Relaxed structures: Sn(100) on Mo2N(100) (anti-anatase structure)

The metal film is strained to fit the substrate, and the learned potential PET-MAD placed it. DFT then relaxed the substrate's upper half and the film's two nearest planes, with the rest of the film rigid.

The strained film alone (40 Sn atoms), relaxed in r2SCAN+rVV10:
40
Lattice="4.2477 7.9034 0 -8.4955 7.9034 0 0 0 28.6733" pbc="T T F"
Sn -2.4 4.125 14.134
Sn -0.16 9.691 14.184
Sn -5.759 8.459 14.327
Sn 0.201 2.175 14.425
Sn 1.677 4.787 14.436
Sn -5.164 5.571 14.381
Sn -3.16 9.763 14.623
Sn -3.768 12.698 14.566
Sn -0.96 6.705 14.969
Sn 2.35 7.913 15.103
Sn 0.013 9.733 17.114
Sn -6.652 11.011 17.09
Sn -2.062 4.706 17.15
Sn -5.079 4.808 17.233
Sn -5.759 7.854 17.178
Sn -2.632 8.076 17.184
Sn -4.205 14.341 17.154
Sn -1.046 1.89 17.33
Sn 0.997 6.029 17.302
Sn -3.563 11.239 17.288
Sn -0.767 0.832 20.096
Sn -1.616 3.994 20.096
Sn 1.569 3.994 20.096
Sn -5.227 5.574 20.096
Sn -2.466 7.155 20.096
Sn 0.72 7.155 20.096
Sn -6.077 8.736 20.096
Sn -3.316 10.317 20.096
Sn -0.13 10.316 20.096
Sn -4.165 13.478 20.096
Sn -0.979 1.623 23.03
Sn -5.015 4.784 23.03
Sn -1.829 4.784 23.03
Sn 0.932 6.365 23.03
Sn -5.864 7.946 23.03
Sn -2.678 7.945 23.03
Sn 0.083 9.526 23.03
Sn -6.714 11.107 23.03
Sn -3.528 11.107 23.03
Sn -4.377 14.268 23.03

The substrate's slab alone (48 Mo and 24 N atoms), relaxed in r2SCAN+rVV10:
72
Lattice="4.2477 7.9034 0 -8.4955 7.9034 0 0 0 28.6733" pbc="T T F"
N -2.124 2.104 5.5
N -4.247 7.781 5.5
N 0.001 7.781 5.5
N -6.372 10.008 5.5
N -2.124 10.008 5.5
N -4.247 15.684 5.5
Mo 0 1.969 5.732
Mo -2.123 4.14 5.71
Mo 2.125 4.14 5.71
Mo -4.247 5.746 5.711
Mo 0.001 5.746 5.711
Mo -6.37 7.918 5.732
Mo -2.123 7.918 5.732
Mo 2.125 7.918 5.732
Mo -4.248 9.873 5.732
Mo 0 9.873 5.732
Mo -2.123 12.043 5.71
Mo -4.247 13.65 5.711
Mo 0 0.11 7.729
Mo 0 3.841 7.729
N -2.124 3.952 7.729
N 2.124 3.952 7.729
N -4.248 5.928 7.729
N 0 5.927 7.729
Mo -6.372 6.038 7.729
Mo -2.124 6.038 7.729
Mo 2.124 6.038 7.729
Mo -4.248 8.014 7.729
Mo 0 8.014 7.729
Mo -6.372 9.769 7.729
Mo -2.124 9.769 7.729
Mo 2.124 9.769 7.729
Mo -4.248 11.745 7.729
Mo 0 11.745 7.729
N -2.124 11.855 7.729
N -4.248 13.831 7.729
Mo -6.382 7.7 9.849
Mo -2.134 7.7 9.849
Mo 2.114 7.7 9.849
N -0.02 0.021 9.885
Mo 0.01 2.174 9.852
Mo -2.126 4.043 9.921
Mo 2.122 4.043 9.921
Mo -4.246 5.832 9.92
Mo 0.002 5.832 9.92
N -4.268 7.924 9.885
N -0.02 7.924 9.885
N -6.351 9.853 9.882
N -2.103 9.853 9.882
N 2.144 9.853 9.882
Mo -4.237 10.078 9.852
Mo 0.01 10.078 9.852
Mo -2.126 11.947 9.921
Mo -4.246 13.736 9.92
Mo 0.005 0.207 11.887
Mo -4.246 3.963 11.903
Mo 0.001 3.963 11.903
Mo -2.125 5.925 11.902
Mo 2.122 5.925 11.902
Mo -4.243 8.11 11.887
Mo 0.005 8.11 11.887
Mo -6.377 9.69 11.881
Mo -2.13 9.69 11.881
Mo 2.118 9.69 11.881
Mo -4.246 11.867 11.903
Mo -2.125 13.829 11.902
N -2.118 3.825 12.132
N -4.254 6.067 12.125
N -0.006 6.067 12.125
N -6.366 11.728 12.131
N -2.118 11.728 12.131
N -4.254 13.971 12.125

The strained film alone (40 Sn atoms), relaxed in r2SCAN+rVV10:
40
Lattice="4.2477 7.9034 0 -8.4955 7.9034 0 0 0 28.6733" pbc="T T F"
Sn -0.577 2.975 14.704
Sn -4.439 5.495 14.702
Sn -1.426 6.136 14.704
Sn 1.508 7.076 14.702
Sn -8.223 7.717 14.704
Sn -5.289 8.657 14.702
Sn -2.276 9.298 14.704
Sn 0.658 10.237 14.702
Sn -6.138 11.818 14.702
Sn -3.126 12.459 14.704
Sn -0.128 1.315 17.338
Sn -4.033 3.994 17.337
Sn -0.977 4.476 17.338
Sn 1.914 5.575 17.337
Sn -4.883 7.156 17.337
Sn -1.827 7.637 17.338
Sn 1.064 8.737 17.337
Sn -5.733 10.317 17.337
Sn -2.677 10.799 17.338
Sn -3.526 13.96 17.338
Sn 0.147 0.285 20.184
Sn -0.702 3.446 20.184
Sn -4.313 5.027 20.184
Sn -1.552 6.607 20.184
Sn 1.634 6.607 20.184
Sn -5.163 8.188 20.184
Sn -2.402 9.769 20.184
Sn 0.784 9.769 20.184
Sn -6.012 11.349 20.184
Sn -3.251 12.93 20.184
Sn -0.065 1.075 23.117
Sn -4.101 4.236 23.117
Sn -0.915 4.236 23.117
Sn 1.846 5.817 23.117
Sn -4.95 7.398 23.117
Sn -1.764 7.398 23.117
Sn 0.997 8.978 23.117
Sn -5.8 10.559 23.117
Sn -2.614 10.559 23.117
Sn -3.463 13.72 23.117
